Relaxed structures: PbSc on amorphous Al2O3

The learned potential PET-MAD made the oxide and the electrode by melting and quenching. DFT then relaxed the atoms toward forces of 0.1 eV/Å.

A periodic stack of oxide and electrode (Al58O87Pb22Sc22), relaxed in r2SCAN:
189
Lattice="10.5 0 0 0 10.5 0 0 0 27.0518" pbc="T T T"
O 1.549 2.007 0.082
Al 2.991 5.891 0.292
O 6.348 3.322 0.416
O 9.114 4.492 0.448
Al 0.505 0.494 0.582
O 6.409 5.792 0.63
O 3.639 4.154 0.683
O 4.154 1.324 0.829
Al 5.913 1.659 0.757
O 1.844 9.826 0.94
Al 3.67 10.083 0.937
Al 2.979 2.614 1.125
O 1.243 5.911 1.058
Al 7.47 4.502 1.247
Al 5.818 7.451 1.224
Al 1.225 7.835 1.152
O 9.91 8.121 1.361
Al 10.274 5.184 1.617
O 4.149 6.693 1.577
O 5.111 9.36 1.708
O 10.329 1.137 2.074
O 6.433 1.279 2.397
O 9.001 6.076 2.497
O 6.777 7.61 2.698
O 8.262 9.686 2.696
O 2.497 2.373 2.83
O 0.37 4.061 2.829
O 2.022 7.778 2.778
Al 8.63 7.888 2.811
Al 6.465 9.987 2.8
O 7.585 3.964 2.935
Al 0.718 2.353 3.035
Al 3.426 6.592 3.213
Al 9.407 0.375 3.521
Al 6.835 2.536 3.74
O 2.842 5.011 3.799
Al 8.261 5.392 3.996
Al 1.174 8.35 4.199
O 5.101 2.948 4.268
Al 3.27 3.213 4.308
O 8.092 1.313 4.364
O 0.12 1.518 4.432
Al 0.993 4.935 4.384
O 6.071 9.489 4.431
O 10.301 9.476 4.424
O 4.432 7.341 4.524
Al 6.316 7.574 4.509
O 8.414 7.361 4.562
O 6.599 5.738 4.763
O 0.979 6.71 4.911
O 9.673 4.843 4.958
O 2.391 9.242 5.103
O 1.631 3.451 5.26
O 7.178 3.212 5.668
O 3.594 1.76 5.762
Al 3.583 8.115 5.895
Al 0.638 2.145 5.984
Al 2.911 0.18 6.101
Al 5.273 2.448 6.064
Al 8.126 1.667 6.155
Al 6.029 9.811 6.182
Al 6.614 4.808 6.25
Al 10.321 9.828 6.252
Al 8.376 7.381 6.371
O 6.784 8.177 6.398
O 6.356 1.031 6.498
O 1.202 0.522 6.609
O 4.303 9.607 6.607
O 9.602 2.742 6.662
Al 9.511 4.521 6.708
Al 0.963 6.859 6.747
O 10.048 8.08 6.736
O 8.936 0.175 6.938
O 8.096 5.635 6.94
O 2.632 7.189 6.945
O 5.176 4.06 6.977
O 0.428 5.308 7.388
Sc 4.624 4.663 8.893
Sc 9.018 10.491 9.169
Sc 1.101 5.047 9.396
Pb 10.473 7.813 9.795
Pb 3.208 7.287 9.862
Pb 2.83 2.615 10.008
Pb 9.792 2.699 10.052
Pb 6.342 10.352 10.329
Pb 6.576 3.196 10.457
Pb 6.443 6.981 10.453
Sc 1.758 10.354 10.979
Sc 8.825 5.309 11.33
Sc 4.436 8.785 12.045
Sc 4.641 1.58 12.18
Sc 4.266 5.329 12.217
Pb 1.322 6.299 12.234
Pb 8.781 8.934 12.152
Sc 1.061 3.156 12.454
Sc 8.316 1.7 12.63
Pb 0.368 0.404 13.554
Pb 6.654 4.117 13.592
Sc 7.254 7.056 13.946
Pb 6.204 10.147 13.935
Pb 3.31 3.26 14.308
Pb 9.616 4.839 14.261
Pb 3.894 7.461 14.591
Sc 0.669 7.995 14.585
Sc 3.141 0.103 14.857
Sc 6.162 2.085 15.597
Sc 0.492 2.594 15.749
Sc 8.536 9.725 15.706
Sc 4.947 5.161 16.152
Pb 1.776 5.592 16.743
Sc 9.477 6.499 16.859
Pb 6.559 7.508 16.909
Pb 0.806 9.718 17
Pb 3.266 2.427 17.296
Pb 5.122 10.295 17.354
Pb 8.777 1.757 17.545
Sc 3.288 7.97 17.566
Pb 7.567 4.641 18.124
Sc 6.058 2.179 18.778
Sc 1.07 3.627 18.955
Sc 7.495 9.262 19.211
Al 0.106 0.302 19.502
O 3.537 7.898 19.545
O 0.517 1.995 20.18
O 9.174 9.796 20.228
O 1.108 9.473 20.328
O 2.066 4.662 20.421
O 6.7 7.592 20.364
Al 4.925 7.259 20.508
Al 6.304 4.508 20.648
O 5.994 2.724 20.741
O 4.765 5.453 20.843
Al 0.64 5.813 20.794
Al 2.631 8.731 20.946
O 9.645 6.978 21.069
Al 10.218 8.692 21.18
Al 3.407 4.37 21.631
Al 7.88 6.897 21.554
O 1.751 7.204 21.567
Al 0.696 2.705 21.802
O 4.382 8.42 21.751
O 2.422 2.825 22.145
O 7.249 5.258 22.077
O 7.177 0.448 22.176
O 0.171 4.444 22.205
Al 5.959 1.922 22.342
O 2.516 9.929 22.433
O 10.29 1.459 22.775
O 4.725 3.435 22.825
O 7.898 8.034 22.834
O 10.394 9.191 22.874
O 4.627 0.867 23.032
Al 8.54 1.3 23.047
O 3.188 5.399 23.146
Al 4.193 9.511 23.134
O 7.431 2.694 23.211
Al 2.368 6.928 23.211
Al 7.247 9.527 23.296
Al 3.412 2.108 23.421
Al 1.104 10.476 23.415
Al 7.305 4.404 23.69
Al 0.034 5.047 23.843
O 0.753 6.659 23.997
O 3.308 8.121 24.114
O 5.758 9.341 24.238
O 1.956 1.302 24.289
Al 4.266 4.599 24.341
O 8.319 0.057 24.356
Al 10.38 8.215 24.378
O 8.862 4.82 24.472
O 6.008 4.553 24.909
O 3.392 3.148 24.966
O 1.128 9.406 24.995
O 0.619 3.958 25.195
Al 1.777 2.619 25.448
O 9.285 7.799 25.594
Al 2.65 8.724 25.608
O 8.975 2.276 25.841
Al 9.438 3.875 25.884
O 4.035 5.655 25.872
Al 8.315 0.751 25.962
Al 5.84 9.516 25.999
O 4.072 9.569 26.319
O 6.605 0.59 26.54
Al 5.346 4.686 26.7
O 2.291 7.535 26.8
O 9.463 10.303 26.922
O 6.917 8.444 27.018
Al 8.826 8.59 27.01

A periodic stack of oxide and electrode (Al58O87Pb22Sc22), relaxed in r2SCAN:
189
Lattice="10.5 0 0 0 10.5 0 0 0 26.7628" pbc="T T T"
O 4.302 5.053 0.049
O 4.9 2.099 0.166
O 7.114 3.706 0.25
O 0.058 7.088 0.19
Al 6.163 8.347 0.412
O 6.271 10.071 0.376
Al 5.427 3.78 0.539
O 0.646 1.376 0.751
Al 0.898 3.151 0.877
Al 2.725 5.093 0.891
O 7.877 7.88 0.866
Al 6.002 1.015 1.2
O 4.582 8.079 1.167
O 0.8 9.272 1.371
Al 8.175 3.278 1.535
O 2.532 3.416 1.625
O 9.919 3.647 1.717
O 7.618 1.577 1.965
O 2.034 6.321 1.958
Al 0.642 7.521 1.955
Al 0.966 0.328 2.187
O 5.129 3.813 2.334
O 6.341 6.684 2.591
O 9.619 6.664 2.6
O 4.957 1.156 2.653
Al 3.689 2.564 2.699
Al 7.989 7.479 2.68
O 2.509 0.794 2.84
O 7.885 4.433 2.83
Al 4.747 7.487 2.777
Al 8.312 0.481 3.183
Al 9.678 4.938 3.222
Al 6.238 4.977 3.153
O 7.818 9.282 3.226
O 10.086 0.498 3.272
Al 3.933 0.029 3.543
O 0.952 4.71 3.725
O 4.016 6.151 3.662
Al 2.161 6.117 3.79
O 1.239 7.716 3.859
O 4.454 8.863 3.934
O 3.161 3.006 4.383
O 7.909 7.187 4.601
Al 1.514 3.556 4.949
O 6.196 5.111 4.891
O 8.222 0.855 4.998
O 9.206 4.871 4.997
Al 7.94 8.863 4.995
Al 10.151 0.571 5.099
O 4.012 0.61 5.193
O 0.089 2.339 5.201
Al 0.693 8.516 5.353
O 2.637 5.555 5.484
Al 4.489 5.607 5.474
O 9.583 9.264 5.47
O 1.275 10.249 5.493
Al 7.736 5.727 5.619
Al 4.157 2.4 5.826
Al 4.818 8.809 5.755
O 6.492 9.505 5.853
Al 9.605 3.566 6.177
O 5.886 1.99 6.321
O 4.974 7.137 6.308
Al 2.698 0.255 6.388
Al 7.041 0.661 6.424
O 4.594 4.066 6.471
O 0.853 4.176 6.573
O 1.199 7.503 6.683
O 2.744 1.95 6.886
O 7.942 3.896 6.862
O 3.547 9.305 6.923
Al 1.704 5.782 6.98
Al 6.185 3.531 7.194
O 7.509 6.37 7.278
Sc 1.496 2.854 8.236
Sc 5.922 7.132 8.281
Sc 2.373 8.231 8.255
Sc 8.235 5.088 8.706
Pb 9.361 1.962 9.143
Pb 6.844 0.168 9.258
Pb 0.416 5.709 9.431
Pb 5.78 4.153 9.837
Sc 3.215 5.482 9.793
Pb 1.056 10.387 9.8
Pb 8.191 7.891 10.364
Pb 3.274 2.028 10.52
Pb 4.015 8.185 10.744
Sc 0.73 3.416 11.405
Sc 7.749 2.744 11.581
Sc 0.869 7.575 11.555
Sc 5.251 0.174 11.777
Sc 9.252 10.319 11.795
Sc 6.038 5.912 12.175
Pb 9.199 5.422 12.402
Pb 3.033 5.047 12.717
Pb 6.92 8.81 13.285
Pb 5.479 2.774 13.418
Sc 2.596 1.617 13.627
Pb 0.914 9.45 13.736
Pb 9.949 2.107 13.819
Sc 3.578 7.865 13.93
Sc 7.776 4.195 14.625
Sc 0.965 4.621 14.67
Sc 9.201 7.591 14.835
Sc 7.429 0.857 14.88
Sc 4.254 4.426 15.53
Pb 6.238 6.733 15.513
Pb 4.744 10.352 15.553
Pb 2.332 2.133 16.533
Sc 1.949 9.707 16.453
Pb 2.589 6.805 16.623
Pb 9.439 9.998 16.647
Pb 9.547 5.309 16.784
Pb 6.647 3.481 17.181
Sc 9.531 2.391 17.521
Sc 1.748 4.46 17.93
Sc 5.307 8.412 18.012
Pb 8.274 7.598 18.22
O 9.204 2.468 19.604
Al 7.671 3.417 19.704
O 4.231 7.532 19.656
O 5.708 9.776 19.79
O 2.26 4.737 19.87
Al 2.827 6.463 19.995
O 6.318 2.297 20.337
O 1.372 7.399 20.281
O 1.22 1.998 20.598
O 2.957 9.868 20.645
Al 6.547 0.546 20.721
Al 8.95 6.458 20.669
O 7.969 4.868 20.847
Al 4.517 8.896 20.751
O 0.043 10.129 20.797
Al 9.974 1.437 20.875
Al 1.384 9.009 20.853
O 3.627 2.403 20.985
Al 2.15 3.458 21.039
O 8.255 0.449 21.111
Al 2.58 0.986 21.221
Al 5.19 3.052 21.542
O 8.378 7.905 21.485
O 5.331 4.813 21.636
Al 9.047 9.462 21.638
O 2.989 6.259 21.863
O 10.195 6.082 21.974
O 5.741 0.327 22.329
O 4.859 8.21 22.346
Al 7.07 4.773 22.412
Al 1.332 6.764 22.361
O 10.046 2.167 22.624
O 6.985 2.955 22.635
Al 4.676 6.278 22.568
O 1.304 8.525 22.573
O 1.964 0.628 22.848
O 1.988 3.566 22.834
O 6.487 6.249 23.23
O 4.732 2.814 23.326
O 9.533 9.768 23.32
Al 8.565 2.677 23.406
Al 6.003 1.572 23.641
O 8.628 4.47 23.649
Al 1.26 2.05 23.705
Al 9.634 5.903 23.67
Al 5.22 9.445 23.715
Al 0.816 9.87 23.682
Al 3.412 3.775 23.947
O 0.829 6.133 24.142
O 4.042 5.463 24.157
O 6.963 9.08 24.26
O 7.736 1.347 24.351
Al 7.079 7.311 24.458
O 4.927 0.515 24.643
Al 8.385 10.196 24.603
O 0.459 0.93 24.827
O 8.784 7.04 24.841
O 4.208 8.386 24.84
O 2.707 2.514 25.02
O 1.239 9.024 25.207
Al 4.36 6.518 25.608
Al 3.772 1.246 25.772
Al 1.123 6.253 25.855
O 6.07 7.035 25.881
Al 2.863 8.785 25.895
O 9.317 9.702 26.048
O 2.699 6.958 26.216
Al 0.652 10.42 26.319
Al 9.16 7.965 26.421
O 2.798 10.467 26.468
O 1.322 4.616 26.581

A periodic stack of oxide and electrode (Al58O87Pb22Sc22), relaxed in r2SCAN:
189
Lattice="10.5 0 0 0 10.5 0 0 0 27.3233" pbc="T T T"
O 4.697 2.587 0.004
Al 3.833 1.046 0.229
O 2.378 9.365 0.425
Al 9.531 9.581 0.445
O 6.224 6.706 0.639
Al 6.242 2.948 0.723
Al 9.646 5.227 0.664
Al 2.572 5.327 0.711
O 5.04 10.219 0.658
O 9.001 3.484 0.756
Al 3.982 8.622 0.772
O 10.058 0.678 0.922
O 7.225 1.54 1.112
O 0.825 5.013 1.126
Al 6.723 10.325 1.086
O 3.12 6.92 1.212
Al 1.424 0.85 1.442
O 8.705 6.191 1.735
Al 9.016 1.91 1.754
O 9.816 8.576 1.848
Al 6.961 5.821 1.861
O 6.035 4.262 1.964
O 3.266 1.208 2.056
O 2.906 4.336 2.24
O 0.704 2.266 2.477
O 7.094 9.276 2.52
O 4.243 8.678 2.598
Al 1.136 4.001 2.656
Al 8.421 7.839 2.768
Al 3.31 7.224 2.927
Al 4.516 4.448 2.971
O 1.132 10.305 3.041
Al 0.474 8.671 3.225
O 8.501 1.555 3.383
O 7.087 6.762 3.363
Al 5.585 9.312 3.536
Al 3.977 1.612 3.629
O 4.524 6.104 3.565
O 1.736 7.445 3.694
O 5.484 0.576 3.864
Al 0.965 1.292 4.021
O 4.76 3.176 4.132
O 0.201 4.284 4.061
O 9.538 8.141 4.198
Al 7.196 1.133 4.455
O 2.497 2.047 4.617
Al 5.905 6.638 4.622
O 5.541 8.319 4.994
O 2.553 5.219 5.37
O 0.153 0.827 5.468
Al 1.766 6.761 5.47
O 7.682 10.222 5.494
O 6.101 5.237 5.596
O 6.919 2.341 5.684
Al 10.323 4.529 5.741
Al 2.606 3.541 5.815
Al 5.571 3.53 5.85
Al 9.433 7.594 5.89
O 0.098 6.281 5.985
O 7.779 7.128 6.229
Al 9.218 0.042 6.251
O 2.046 8.252 6.273
O 8.746 4.31 6.538
O 0.967 3.32 6.578
Sc 6.563 8.878 6.73
O 4.043 3.243 6.764
O 9.975 9.038 6.793
Al 7.343 5.47 6.984
Al 0.452 1.713 7.074
Al 7.918 2.804 7.241
O 9.182 1.524 7.256
O 6.428 3.833 7.515
Al 1.204 9.152 7.486
O 1.324 0.443 7.921
Pb 4.862 0.053 8.431
Sc 4.928 3.142 8.717
Pb 7.577 9.498 9.409
Pb 6.915 6.277 9.544
Pb 1.868 7.779 9.699
Sc 2.254 0.514 9.861
Pb 7.845 2.844 10.118
Sc 4.676 8.222 10.45
Pb 0.355 2.966 11.081
Sc 9.647 0.064 11.246
Sc 6.048 0.86 11.287
Pb 3.555 2.826 11.358
Pb 9.977 6.89 11.494
Sc 2.151 5.49 11.653
Sc 5.984 4.595 11.784
Sc 7.333 8.077 12.133
Pb 1.714 9.246 12.457
Sc 8.364 2.74 13.193
Pb 4.628 6.624 13.288
Pb 4.8 9.755 13.418
Sc 0.968 1.482 13.768
Pb 8.224 10.365 13.785
Pb 5.375 2.409 13.861
Pb 8.124 5.816 14.04
Sc 0.224 4.62 14.184
Sc 10.173 8.172 14.533
Sc 3.115 4.388 14.582
Sc 3.24 8.145 15.426
Sc 6.792 8.172 15.441
Sc 5.963 4.7 15.541
Sc 3.975 1.323 16.197
Sc 9.169 1.309 16.213
Pb 1.323 10.092 16.422
Pb 1.244 2.935 16.543
Pb 1.239 6.332 16.541
Sc 8.772 6 17.109
Pb 8.865 9.052 17.488
Pb 6.812 2.87 17.638
Pb 5.489 9.468 17.665
Pb 5.251 6.427 17.765
Sc 3.559 4.117 18.308
O 9.057 5.689 19.023
Pb 4.68 1.386 19.1
Sc 0.592 0.184 19.297
Al 9.958 7.272 19.626
Al 9.923 4.6 20.068
O 0.232 2.994 20.171
O 2.688 4.291 20.169
O 0.545 8.808 20.218
O 0.528 5.94 20.447
O 9.382 0.563 20.559
O 1.899 1.049 20.715
Al 5.079 5.239 20.677
O 8.785 7.859 20.869
Al 1.954 2.854 20.979
O 6.608 6.123 21.008
Al 9.434 2.224 21.135
O 8.652 3.892 21.2
Al 2.049 5.605 21.372
Al 9.288 9.502 21.433
Al 3.496 0.564 21.463
O 3.805 6.281 21.494
O 3.037 9.268 21.748
Al 1.376 8.673 21.79
Al 7.31 7.568 21.887
O 5.84 3.898 22.014
Al 7.358 4.843 21.979
O 3.416 2.475 22.197
O 5.735 8.44 22.177
Al 4.079 7.875 22.329
O 1.415 3.96 22.386
O 1.599 7.062 22.492
O 7.883 9.42 22.493
O 4.858 0.569 22.621
O 0.122 9.551 22.66
O 9.809 2.079 22.851
Al 5.293 2.379 22.906
Al 6.323 10.12 22.911
O 7.91 6.108 23.142
O 6.977 1.528 23.296
Al 2.866 3.544 23.622
Al 0.154 3.369 23.833
Al 8.57 1.478 24.003
O 2.689 5.295 24.086
Al 1.118 6.388 24.121
O 3.914 7.955 24.108
O 10.355 5.086 24.174
O 10.158 7.547 24.305
O 4.492 3.142 24.407
Al 10.335 9.318 24.421
O 1.637 2.503 24.536
Al 8.916 6.325 24.649
O 6.16 9.741 24.703
O 8.9 10.369 24.755
O 1.403 9.977 25.017
O 9.157 2.756 25.093
Al 4.502 9.323 25.137
Al 3.586 6.371 25.223
O 5.302 5.718 25.311
O 7.594 7.52 25.45
Al 2.115 1.043 25.465
Al 7.663 9.286 25.482
O 3.762 0.348 25.689
O 1.952 7.126 25.677
Al 4.889 3.987 25.941
Al 8.437 3.696 26.337
O 9.003 5.378 26.322
Al 6.117 6.923 26.285
Al 1.524 8.704 26.364
O 6.702 3.719 26.507
O 4.665 8.102 26.47
O 10.292 8.817 26.456
O 3.43 4.913 26.61
O 2.047 1.449 27.19
O 7.827 9.659 27.22
